Relaxed structures from a DFT study of a Si vacancy near the interface of SiO2 on the polar faces of 4H-SiC

They can include metastable forms and reference structures, such as a clean host or a free molecule. Learned potentials proposed many of the starting structures, and made any amorphous part.

A periodic cell (C91H8O63Si119, charge -1, net moment 1 μB), relaxed in r2SCAN:
281
Lattice="11.0972 0 0 -0.4268 11.089 0 -0.8096 0.6209 25.9901" pbc="T T T"
C 4.057 4.625 0.502
C 4.926 1.623 0.638
C 3.164 7.614 0.621
C 10.844 0.1 0.749
C 7.953 1.031 0.727
C 1.88 2.37 0.747
C 0.966 5.289 0.719
C 6.151 6.853 0.695
C 8.269 9.017 0.692
C 2.311 10.547 0.746
C 10.008 3.039 0.771
C 7.025 3.878 0.77
C 9.177 6.055 0.8
C 0.176 8.277 0.791
C 5.297 9.804 0.77
Si 3.619 2.886 1.228
Si 2.747 5.842 1.167
Si 6.588 2.163 1.343
Si 5.732 5.119 1.293
Si 7.848 7.31 1.345
Si 4.87 8.074 1.328
Si 1.887 8.806 1.336
Si 7.025 10.31 1.264
Si 1.452 0.649 1.369
Si 0.599 3.566 1.375
Si 8.731 4.305 1.38
Si -0.233 6.573 1.426
Si 9.976 9.488 1.369
Si 4.026 11.03 1.354
Si 9.625 1.353 1.485
C 2.74 5.832 3.117
C 1.458 0.655 3.247
C 6.583 2.138 3.226
C 3.61 2.886 3.152
C 5.718 5.1 3.188
C 7.865 7.306 3.224
C 4.867 8.06 3.208
C 1.893 8.793 3.223
C 9.989 9.508 3.248
C 7.023 10.299 3.181
C 4.024 11.023 3.23
C 9.592 1.374 3.317
C 0.609 3.596 3.25
C 8.726 4.344 3.251
C -0.233 6.56 3.277
Si 5.298 3.375 3.838
Si 2.33 4.113 3.816
Si 4.437 6.329 3.821
Si 1.484 7.06 3.848
Si 6.58 8.558 3.833
Si 6.16 0.415 3.856
Si 3.173 1.166 3.851
Si 0.2 1.882 3.913
Si 8.288 2.62 3.884
Si 10.435 4.832 3.885
Si 7.428 5.582 3.851
Si 9.57 7.792 3.885
Si 3.594 9.294 3.862
Si 0.606 10.014 3.877
Si 8.715 10.737 3.892
C 6.156 0.402 5.744
C 3.169 1.16 5.749
C 5.298 3.369 5.734
C 2.33 4.114 5.723
C 7.428 5.583 5.738
C 4.438 6.331 5.72
C 1.476 7.061 5.742
C 6.575 8.551 5.729
C 0.187 1.884 5.782
C 8.284 2.619 5.76
C 10.43 4.837 5.76
C 9.568 7.794 5.763
C 3.591 9.291 5.752
C 0.604 10.016 5.769
C 8.709 10.74 5.769
Si 1.466 0.656 6.404
Si 9.566 1.381 6.382
Si 6.571 2.124 6.372
Si 3.598 2.881 6.385
Si 0.627 3.615 6.377
Si 8.716 4.349 6.372
Si 5.714 5.1 6.363
Si 2.747 5.833 6.384
Si -0.235 6.566 6.375
Si 7.848 7.314 6.368
Si 4.869 8.054 6.373
Si 1.89 8.785 6.393
Si 9.992 9.517 6.404
Si 7.001 10.262 6.399
Si 4.021 11.014 6.389
C 9.563 1.376 8.246
C 6.563 2.113 8.244
C 0.631 3.614 8.246
C 8.719 4.346 8.242
C 5.71 5.102 8.241
C -0.239 6.571 8.247
C 7.84 7.318 8.239
C 1.459 0.659 8.288
C 3.596 2.875 8.278
C 2.739 5.834 8.277
C 4.868 8.054 8.26
C 1.886 8.786 8.277
C 9.987 9.518 8.286
C 6.998 10.264 8.285
C 4.014 11.012 8.278
Si 10.029 3.089 8.846
Si 6.979 3.843 8.831
Si 9.135 6.103 8.846
Si 7.857 0.907 8.912
Si 4.866 1.643 8.939
Si 1.894 2.39 8.929
Si 4.013 4.599 8.921
Si 1.028 5.334 8.91
Si 6.141 6.825 8.905
Si 3.173 7.561 8.93
Si 0.177 8.287 8.913
Si 8.272 9.024 8.927
Si 5.286 9.774 8.928
Si 2.312 10.512 8.921
Si -0.684 11.248 8.915
C 10.049 3.068 10.697
C 6.974 3.83 10.67
C 9.119 6.106 10.698
C 7.861 0.914 10.806
C 1.895 2.395 10.833
C 4.013 4.604 10.819
C 1.016 5.331 10.803
C 6.132 6.823 10.797
C 3.177 7.572 10.825
C 0.167 8.279 10.8
C 8.26 9.012 10.828
C 5.278 9.775 10.811
C 2.304 10.516 10.803
C -0.69 11.247 10.803
C 4.864 1.646 10.861
Si 8.721 4.324 11.1
Si 1.45 0.659 11.419
Si 5.746 5.086 11.382
Si -0.294 6.543 11.412
Si 1.875 8.789 11.433
Si 9.979 9.516 11.421
Si 6.977 10.264 11.445
Si 9.568 1.402 11.451
Si 6.591 2.153 11.456
Si 3.591 2.899 11.509
Si 0.594 3.611 11.463
Si 2.743 5.852 11.453
Si 7.819 7.269 11.466
Si 4.889 8.051 11.538
Si 4.003 10.993 11.481
C 8.795 4.24 12.816
C 5.979 4.891 13.178
C 1.446 0.66 13.276
C 2.55 5.828 13.271
C -0.36 6.521 13.308
C 1.843 8.801 13.305
C 9.966 9.515 13.291
C 6.997 10.427 13.269
C 9.582 1.407 13.423
C 6.601 2.16 13.389
C 0.575 3.596 13.426
C 7.822 7.135 13.388
C 4.92 8.173 13.398
C 3.975 10.997 13.394
C 3.573 2.92 13.473
Si 7.687 5.298 13.796
Si 8.363 2.806 13.878
Si 10.21 4.743 13.857
Si 1.356 7.081 13.888
Si 9.504 7.773 13.889
Si 0.578 10.027 13.906
Si 8.684 10.744 13.932
Si 6.122 0.411 13.961
Si 3.134 1.149 13.963
Si 0.204 1.855 13.996
Si 5.331 3.414 13.987
Si 2.26 4.201 14.046
Si 3.546 9.216 14.025
Si 6.324 7.664 14.447
C 8.746 4.308 15.145
H 1.175 7.151 15.33
O 5.831 6.363 15.414
O 9.477 7.938 15.519
O 6.041 0.449 15.585
O 2.93 1.041 15.6
O 5.546 3.714 15.598
O 0.642 10.214 15.558
O 8.691 10.526 15.573
O 0.396 1.656 15.665
O 2.088 4.485 15.679
O 6.931 8.596 15.687
O 3.324 9.074 15.665
Si 8.437 9.024 16.147
Si 1.509 0.554 16.227
H 8.72 4.35 16.231
Si 5.545 5.13 16.407
Si 2.55 5.29 17.01
O 2.381 6.896 17.001
Si 6.234 0.757 17.134
H 10.382 1.702 17.087
Si 3.079 8.351 17.094
O 4.128 5.083 17.188
O 7.441 1.817 17.333
O 4.886 1.441 17.742
O 6.53 5.235 17.69
O 4.554 8.204 17.746
O 8.755 8.994 17.718
O 1.634 0.458 17.837
O 6.11 10.429 17.879
O 10.005 1.496 17.956
O 2.139 9.184 18.116
O 1.772 4.702 18.306
Si 8.615 2.156 18.392
O 8.798 3.769 18.564
Si 5.585 9.083 18.617
O 8.961 6.505 18.725
Si 8.395 8.013 18.941
Si 1.49 10.395 18.964
Si 4.599 2.22 19.13
O 6.779 8.082 19.057
Si 5.969 5.043 19.224
O 3.046 2.629 19.263
O 5.504 3.509 19.36
Si 8.735 5.093 19.503
Si 1.991 3.786 19.622
H 4.922 5.967 19.645
O 0.083 10.057 19.68
O 8.16 1.454 19.785
O 4.822 9.568 19.948
O 0.589 3.119 20.1
O 7.27 5.201 20.187
O 2.512 10.758 20.197
O 5.023 1.19 20.294
O 9.052 8.614 20.28
O 9.846 4.923 20.661
Si 4.08 10.798 20.662
Si -0.997 9.709 20.826
O 2.523 4.686 20.894
Si -0.453 3.64 21.243
Si 8.701 1.193 21.277
O 9.262 10.997 21.338
O 9.607 2.488 21.669
O 1.072 6.706 21.748
O -0.227 9.025 22.081
O 7.391 0.99 22.238
Si 1.698 5.265 22.17
O 4.57 10.683 22.206
O 0.474 4.211 22.468
Si 0.197 7.632 22.751
Si 5.654 11.549 23.063
O 9.971 6.782 23.19
O 2.546 5.541 23.519
O 5.225 1.578 23.827
O 8.835 4.449 24.087
O 1.134 7.908 24.05
O 4.088 3.695 24.216
O 9.75 2.016 24.296
O 5.091 5.978 24.315
O 3.931 8.166 24.264
O 6.669 8.245 24.272
O 2.384 10.102 24.324
O 8.715 10.355 24.327
O 6.175 10.662 24.297
O -0.001 11.234 24.32
O 2.625 1.567 24.355
Si 9.589 5.867 24.461
Si 3.683 5.174 24.614
Si 4.072 2.198 24.745
Si 5.319 7.505 24.82
Si 2.437 8.548 24.764
Si 7.315 9.665 24.831
Si 1.498 11.307 24.895
Si 9.63 11.615 24.876
Si 8.793 3.111 25.035
O 7.438 2.135 25.317
O -0.097 5.655 25.277
O 8.543 6.753 25.339
H 0.989 3.003 25.642
H 6.246 4.486 25.665
H -0.653 8.851 25.686
H 4.455 10.435 25.668

A periodic cell (C91H8O63Si119, charge -2, net moment 2 μB), relaxed in r2SCAN:
281
Lattice="11.0972 0 0 -0.4268 11.089 0 -0.8096 0.6209 25.9901" pbc="T T T"
C 4.056 4.623 0.503
C 4.926 1.621 0.639
C 3.164 7.611 0.622
C 10.844 0.098 0.75
C 7.953 1.029 0.728
C 1.88 2.368 0.748
C 0.966 5.287 0.72
C 6.151 6.851 0.695
C 8.268 9.016 0.691
C 2.311 10.545 0.747
C 10.008 3.037 0.772
C 7.025 3.876 0.77
C 9.177 6.053 0.801
C 0.175 8.275 0.792
C 5.297 9.802 0.77
Si 3.619 2.884 1.232
Si 2.746 5.84 1.172
Si 6.589 2.161 1.347
Si 5.732 5.117 1.296
Si 7.847 7.308 1.348
Si 4.87 8.072 1.332
Si 1.887 8.804 1.341
Si 7.025 10.308 1.268
Si 1.452 0.647 1.374
Si 0.599 3.564 1.379
Si 8.73 4.304 1.383
Si -0.233 6.571 1.43
Si 9.976 9.486 1.372
Si 4.027 11.028 1.358
Si 9.625 1.351 1.488
C 2.739 5.829 3.118
C 1.458 0.652 3.248
C 6.583 2.136 3.227
C 3.61 2.883 3.153
C 5.718 5.098 3.188
C 7.865 7.304 3.224
C 4.867 8.058 3.209
C 1.893 8.79 3.223
C 9.989 9.506 3.248
C 7.023 10.296 3.181
C 4.024 11.021 3.231
C 9.592 1.372 3.317
C 0.609 3.594 3.251
C 8.726 4.341 3.251
C -0.233 6.557 3.278
Si 5.298 3.372 3.844
Si 2.33 4.111 3.822
Si 4.437 6.327 3.827
Si 6.58 8.555 3.839
Si 6.16 0.412 3.862
Si 3.173 1.163 3.857
Si 0.2 1.879 3.917
Si 8.288 2.617 3.889
Si 10.435 4.829 3.89
Si 7.428 5.58 3.856
Si 1.484 7.057 3.854
Si 9.57 7.79 3.889
Si 3.594 9.292 3.868
Si 0.606 10.011 3.882
Si 8.715 10.735 3.898
C 6.156 0.399 5.745
C 5.298 3.366 5.734
C 2.33 4.111 5.724
C 7.428 5.58 5.738
C 4.438 6.329 5.721
C 1.476 7.058 5.742
C 6.575 8.549 5.73
C 3.169 1.157 5.75
C 0.187 1.881 5.782
C 8.284 2.616 5.76
C 10.43 4.834 5.759
C 9.567 7.792 5.763
C 3.591 9.288 5.753
C 0.605 10.013 5.769
C 8.709 10.738 5.77
Si 1.466 0.653 6.41
Si 9.566 1.378 6.389
Si 6.571 2.121 6.379
Si 3.598 2.878 6.392
Si 0.627 3.612 6.384
Si 8.716 4.346 6.378
Si 5.714 5.097 6.37
Si 2.746 5.83 6.393
Si -0.235 6.563 6.382
Si 7.848 7.311 6.375
Si 4.868 8.051 6.383
Si 1.891 8.782 6.401
Si 9.992 9.514 6.411
Si 7.001 10.26 6.407
Si 4.021 11.011 6.398
C 9.563 1.373 8.246
C 6.564 2.11 8.244
C 0.631 3.611 8.245
C 8.719 4.343 8.24
C 5.708 5.1 8.242
C -0.239 6.568 8.245
C 7.839 7.317 8.24
C 1.46 0.655 8.288
C 3.596 2.872 8.278
C 2.738 5.831 8.276
C 4.867 8.051 8.263
C 1.887 8.782 8.278
C 9.988 9.516 8.285
C 6.998 10.262 8.285
C 4.016 11.008 8.28
Si 6.979 3.84 8.837
Si 7.857 0.904 8.924
Si 4.867 1.64 8.947
Si 1.894 2.387 8.936
Si 10.029 3.086 8.853
Si 4.01 4.598 8.933
Si 1.027 5.331 8.923
Si 9.135 6.102 8.852
Si 6.142 6.822 8.913
Si 3.171 7.554 8.943
Si 0.178 8.284 8.92
Si 8.271 9.023 8.937
Si 5.289 9.771 8.941
Si 2.313 10.508 8.928
Si -0.684 11.246 8.921
C 10.048 3.065 10.698
C 6.974 3.828 10.669
C 9.119 6.105 10.697
C 7.861 0.907 10.805
C 1.895 2.392 10.833
C 4.011 4.601 10.819
C 1.019 5.328 10.8
C 6.132 6.821 10.8
C 3.175 7.563 10.829
C 0.169 8.275 10.799
C 8.263 9.011 10.827
C 5.283 9.772 10.818
C 2.304 10.512 10.803
C -0.689 11.245 10.803
C 4.865 1.642 10.86
Si 8.72 4.322 11.102
Si 1.45 0.657 11.424
Si 5.74 5.082 11.387
Si -0.289 6.536 11.419
Si 1.877 8.783 11.439
Si 9.981 9.511 11.425
Si 9.564 1.399 11.459
Si 6.595 2.147 11.463
Si 3.592 2.897 11.514
Si 0.595 3.613 11.472
Si 2.743 5.843 11.51
Si 7.822 7.272 11.472
Si 4.882 8.048 11.533
Si 6.984 10.259 11.493
Si 4.006 10.989 11.486
C 8.793 4.241 12.816
C 5.981 4.889 13.174
C 1.448 0.656 13.279
C 2.64 5.842 13.306
C -0.354 6.519 13.307
C 1.842 8.793 13.305
C 9.969 9.515 13.289
C 6.993 10.339 13.297
C 9.583 1.403 13.423
C 6.601 2.153 13.391
C 0.577 3.591 13.428
C 7.83 7.137 13.391
C 4.914 8.186 13.4
C 3.983 10.995 13.393
C 3.574 2.918 13.464
Si 7.683 5.301 13.796
Si 6.164 0.382 13.939
Si 8.361 2.802 13.871
Si 10.215 4.742 13.851
Si 1.395 7.036 13.871
Si 9.518 7.771 13.885
Si 0.577 10.019 13.902
Si 8.651 10.734 13.912
Si 3.142 1.153 13.957
Si 0.201 1.857 13.99
Si 5.333 3.41 13.972
Si 2.27 4.241 14.021
Si 3.533 9.226 14.021
Si 6.354 7.718 14.438
C 8.746 4.307 15.141
H 1.172 7.146 15.309
O 5.832 6.389 15.38
O 9.491 7.944 15.518
O 6.047 0.451 15.572
O 2.933 1.042 15.597
O 5.543 3.725 15.586
O 0.647 10.21 15.559
O 8.703 10.534 15.567
O 0.391 1.652 15.666
O 2.064 4.473 15.677
O 6.945 8.58 15.738
O 3.325 9.081 15.666
Si 8.457 9.036 16.142
Si 1.51 0.555 16.214
H 8.719 4.349 16.227
Si 5.54 5.154 16.365
Si 2.545 5.295 16.981
O 2.367 6.902 17.011
Si 6.227 0.763 17.114
H 10.371 1.679 17.065
Si 3.074 8.351 17.086
O 4.127 5.107 17.161
O 7.428 1.827 17.337
O 4.876 1.442 17.73
O 6.524 5.254 17.66
O 4.549 8.208 17.749
O 8.783 9.009 17.719
O 1.632 0.463 17.831
O 10 1.505 17.946
O 6.105 10.443 17.878
O 2.142 9.187 18.119
O 1.787 4.709 18.3
Si 8.611 2.161 18.381
O 8.793 3.773 18.567
Si 5.587 9.09 18.603
O 8.965 6.513 18.723
Si 8.403 8.025 18.928
O 6.788 8.097 19.047
Si 1.495 10.404 18.953
Si 4.598 2.227 19.112
Si 5.956 5.059 19.185
O 3.043 2.626 19.273
O 5.493 3.523 19.336
Si 8.722 5.101 19.494
Si 1.994 3.794 19.611
H 4.911 5.981 19.614
O 0.094 10.067 19.688
O 8.166 1.46 19.783
O 4.834 9.574 19.947
O 0.585 3.138 20.092
O 7.251 5.214 20.163
O 2.521 10.77 20.187
O 5.036 1.202 20.28
O 9.058 8.617 20.278
Si 4.09 10.809 20.645
O 9.823 4.928 20.666
Si -0.994 9.713 20.822
O 2.523 4.688 20.894
Si -0.459 3.651 21.234
Si 8.705 1.198 21.271
O 9.263 10.999 21.339
O 9.614 2.49 21.67
O 1.073 6.711 21.749
O -0.23 9.028 22.084
O 7.396 0.998 22.238
Si 1.697 5.267 22.165
O 4.57 10.699 22.196
O 0.467 4.22 22.463
Si 0.196 7.634 22.75
Si 5.656 11.554 23.057
O 9.972 6.782 23.192
O 2.543 5.539 23.519
O 5.23 1.579 23.832
O 8.836 4.447 24.088
O 1.133 7.908 24.051
O 4.085 3.693 24.217
O 9.753 2.015 24.299
O 5.088 5.976 24.315
O 3.93 8.164 24.265
O 6.666 8.244 24.274
O 2.385 10.1 24.326
O 8.715 10.355 24.328
O 6.176 10.659 24.288
O 0 11.233 24.322
O 2.627 1.563 24.355
Si 9.591 5.866 24.462
Si 3.68 5.173 24.616
Si 4.074 2.197 24.748
Si 5.317 7.503 24.822
Si 2.436 8.546 24.767
Si 7.313 9.665 24.831
Si 1.498 11.304 24.899
Si 9.63 11.613 24.879
Si 8.796 3.109 25.038
O 7.44 2.133 25.317
O -0.096 5.654 25.278
O 8.543 6.75 25.339
H 0.989 3 25.643
H 6.246 4.484 25.666
H -0.653 8.85 25.687
H 4.456 10.434 25.668

A periodic cell (C91H8O63Si119, charge +1, net moment 1 μB), relaxed in r2SCAN:
281
Lattice="11.0972 0 0 -0.4268 11.089 0 -0.8096 0.6209 25.9901" pbc="T T T"
C 4.055 4.634 0.509
C 4.924 1.634 0.649
C 3.152 7.623 0.608
C 7.95 1.04 0.74
C 0.962 5.301 0.726
C 6.147 6.865 0.698
C 8.269 9.026 0.709
C 10.842 0.112 0.764
C 1.878 2.384 0.76
C 10.003 3.05 0.786
C 7.024 3.891 0.78
C 9.174 6.066 0.814
C 0.173 8.29 0.801
C 5.291 9.817 0.784
C 2.308 10.562 0.756
Si 3.619 2.899 1.233
Si 2.744 5.853 1.163
Si 6.586 2.176 1.349
Si 5.73 5.132 1.293
Si 4.862 8.085 1.322
Si 1.886 8.819 1.334
Si 7.023 10.321 1.267
Si 1.451 0.663 1.377
Si 0.596 3.579 1.38
Si 8.729 4.318 1.389
Si -0.234 6.586 1.432
Si 7.844 7.321 1.351
Si 9.975 9.5 1.377
Si 4.023 11.044 1.361
Si 9.624 1.364 1.494
C 2.743 5.849 3.125
C 6.586 2.156 3.239
C 3.613 2.904 3.166
C 5.722 5.117 3.198
C 7.868 7.322 3.237
C 4.868 8.076 3.214
C 1.898 8.81 3.229
C 7.026 10.316 3.193
C 4.026 11.041 3.244
C 1.461 0.674 3.262
C 9.594 1.392 3.333
C 0.612 3.614 3.263
C 8.729 4.361 3.266
C -0.229 6.577 3.289
C 9.993 9.525 3.262
Si 5.303 3.393 3.842
Si 2.333 4.133 3.818
Si 4.441 6.346 3.82
Si 1.491 7.078 3.847
Si 6.583 8.576 3.832
Si 6.164 0.434 3.859
Si 3.177 1.186 3.855
Si 0.203 1.902 3.919
Si 8.291 2.637 3.888
Si 10.438 4.849 3.889
Si 7.431 5.599 3.854
Si 9.575 7.809 3.886
Si 3.599 9.312 3.861
Si 0.612 10.032 3.878
Si 8.719 10.755 3.896
C 2.337 4.138 5.738
C 4.448 6.352 5.733
C 1.489 7.084 5.75
C 6.585 8.573 5.74
C 6.165 0.426 5.759
C 3.177 1.185 5.763
C 0.194 1.909 5.8
C 8.291 2.64 5.774
C 5.308 3.391 5.751
C 10.438 4.859 5.774
C 7.437 5.604 5.752
C 9.581 7.816 5.775
C 3.602 9.313 5.762
C 0.616 10.04 5.78
C 8.719 10.763 5.783
Si 1.475 0.681 6.403
Si 9.572 1.405 6.386
Si 6.581 2.148 6.379
Si 3.607 2.906 6.387
Si 0.635 3.641 6.383
Si 8.724 4.369 6.371
Si 5.724 5.123 6.362
Si 2.757 5.856 6.384
Si -0.218 6.588 6.369
Si 7.861 7.336 6.359
Si 4.879 8.076 6.369
Si 1.903 8.809 6.389
Si 10.005 9.541 6.399
Si 7.011 10.287 6.394
Si 4.029 11.039 6.386
C 7.864 7.343 8.247
C 1.472 0.69 8.299
C 9.57 1.404 8.267
C 6.578 2.143 8.271
C 3.609 2.908 8.295
C 0.642 3.648 8.271
C 8.73 4.368 8.257
C 5.725 5.131 8.258
C 2.757 5.862 8.295
C -0.21 6.596 8.254
C 4.885 8.08 8.273
C 1.904 8.814 8.287
C 10.005 9.548 8.296
C 7.011 10.292 8.296
C 4.026 11.042 8.287
Si 6.99 3.875 8.843
Si 9.171 6.121 8.819
Si 7.867 0.931 8.924
Si 4.876 1.673 8.939
Si 1.907 2.421 8.93
Si 10.04 3.117 8.854
Si 4.03 4.631 8.927
Si 1.053 5.366 8.925
Si 6.165 6.852 8.889
Si 3.188 7.588 8.927
Si 0.198 8.315 8.905
Si 8.291 9.057 8.906
Si 5.298 9.806 8.913
Si 2.324 10.543 8.916
Si -0.67 11.283 8.911
C 10.056 3.102 10.721
C 6.984 3.873 10.702
C 9.178 6.121 10.678
C 1.905 2.437 10.844
C 4.04 4.647 10.846
C 6.18 6.864 10.815
C 3.2 7.604 10.844
C 0.194 8.314 10.803
C 8.285 9.045 10.835
C 5.29 9.819 10.81
C 2.313 10.553 10.809
C -0.68 11.291 10.809
C 7.865 0.931 10.852
C 4.871 1.683 10.874
C 1.056 5.372 10.856
Si 8.74 4.354 11.101
Si 7.905 7.292 11.32
Si 1.46 0.703 11.416
Si 5.773 5.126 11.397
Si -0.252 6.592 11.423
Si 1.895 8.832 11.432
Si 10.014 9.558 11.395
Si 9.575 1.435 11.462
Si 6.593 2.188 11.458
Si 3.598 2.937 11.509
Si 0.605 3.644 11.474
Si 2.775 5.889 11.488
Si 4.91 8.117 11.477
Si 6.98 10.283 11.45
Si 4.003 11.035 11.477
C 8.766 4.325 12.831
O 8.093 7.061 13.098
C 1.444 0.711 13.276
C 5.852 5.172 13.288
C 1.859 8.843 13.309
C 9.97 9.563 13.258
C 6.879 10.241 13.348
C 6.601 2.228 13.396
C 0.569 3.655 13.439
C 2.819 5.944 13.404
C -0.306 6.574 13.361
C 5.007 8.23 13.421
C 3.977 11.043 13.396
C 9.545 1.448 13.465
C 3.583 2.981 13.476
Si 7.662 5.39 13.773
Si 8.34 2.884 13.895
Si 10.211 4.812 13.876
Si 1.424 7.131 13.938
Si 9.529 7.846 13.897
C 6.273 8.95 13.929
Si 0.59 10.079 13.899
Si 8.643 10.76 13.921
Si 6.108 0.487 13.97
Si 3.137 1.202 13.965
Si 0.203 1.894 14.024
Si 5.346 3.478 13.987
Si 4.628 6.437 13.968
Si 2.264 4.254 14.075
Si 3.537 9.292 14.052
O 6.78 8.48 15.137
C 8.719 4.491 15.166
H 1.235 7.227 15.384
O 0.639 10.242 15.546
O 8.618 10.365 15.522
O 6.011 0.459 15.577
O 2.944 1.067 15.592
O 5.53 3.692 15.61
O 4.838 6.241 15.588
O 0.411 1.68 15.681
O 1.997 4.513 15.689
Si 8.332 8.762 15.711
O 3.333 8.978 15.665
Si 1.53 0.575 16.237
H 8.668 4.559 16.251
Si 5.212 4.979 16.549
Si 6.246 0.689 17.144
Si 2.413 5.157 17.132
O 2.44 6.773 17.1
Si 3.081 8.269 17.126
H 10.415 1.686 17.179
O 8.655 8.368 17.206
O 7.462 1.738 17.297
O 3.905 4.62 17.422
O 6.313 5.324 17.673
O 1.703 0.462 17.826
O 4.909 1.329 17.809
O 4.532 8.19 17.82
O 6.179 10.316 17.763
O 9.995 1.39 17.998
O 2.07 9.127 18.048
Si 8.597 2.062 18.407
O 1.535 4.582 18.36
O 8.751 3.675 18.531
Si 5.646 9.038 18.614
O 9.008 6.318 18.693
Si 8.417 7.819 18.71
Si 1.543 10.374 18.94
O 6.828 7.994 18.963
Si 4.602 2.176 19.166
O 3.047 2.592 19.265
O 5.55 3.447 19.324
Si 5.923 5.012 19.264
Si 8.735 4.957 19.522
Si 1.928 3.676 19.669
O 0.143 10.157 19.681
O 8.1 1.385 19.788
H 4.866 5.882 19.769
O 9.172 8.65 19.841
O 5.017 9.607 19.972
O 2.622 10.652 20.128
O 0.582 2.938 20.187
O 7.261 5.161 20.16
O 5.017 1.193 20.371
O 9.82 4.753 20.686
Si 10.09 9.663 20.688
Si 4.152 10.762 20.681
O 2.473 4.603 20.908
Si 8.65 1.082 21.277
Si -0.466 3.493 21.308
O 9.157 10.849 21.265
O 9.59 2.337 21.704
O 1.033 6.617 21.743
O -0.317 8.903 21.936
O 7.355 0.911 22.247
Si 1.661 5.189 22.195
O 4.557 10.616 22.24
O 0.449 4.12 22.512
Si 0.171 7.587 22.71
Si 5.624 11.506 23.096
O 9.948 6.758 23.19
O 2.52 5.498 23.531
O 5.194 1.551 23.828
O 1.124 7.946 23.979
O 8.816 4.452 24.102
O 4.124 3.7 24.231
O 9.75 2.03 24.321
O 5.076 5.992 24.314
O 3.921 8.178 24.26
O 6.668 8.25 24.278
O 2.382 10.125 24.332
O 8.704 10.37 24.337
O -0.01 11.236 24.328
O 2.605 1.596 24.372
O 6.155 10.66 24.352
Si 9.574 5.867 24.475
Si 3.681 5.172 24.617
Si 2.42 8.562 24.738
Si 4.065 2.203 24.753
Si 5.309 7.518 24.817
Si 7.314 9.666 24.848
Si 1.49 11.325 24.902
Si 9.624 11.624 24.888
Si 8.783 3.118 25.049
O 7.427 2.144 25.331
O -0.103 5.673 25.285
O 8.537 6.762 25.354
H 0.988 3.016 25.655
H 6.247 4.5 25.676
H -0.659 8.864 25.695
H 4.446 10.452 25.682
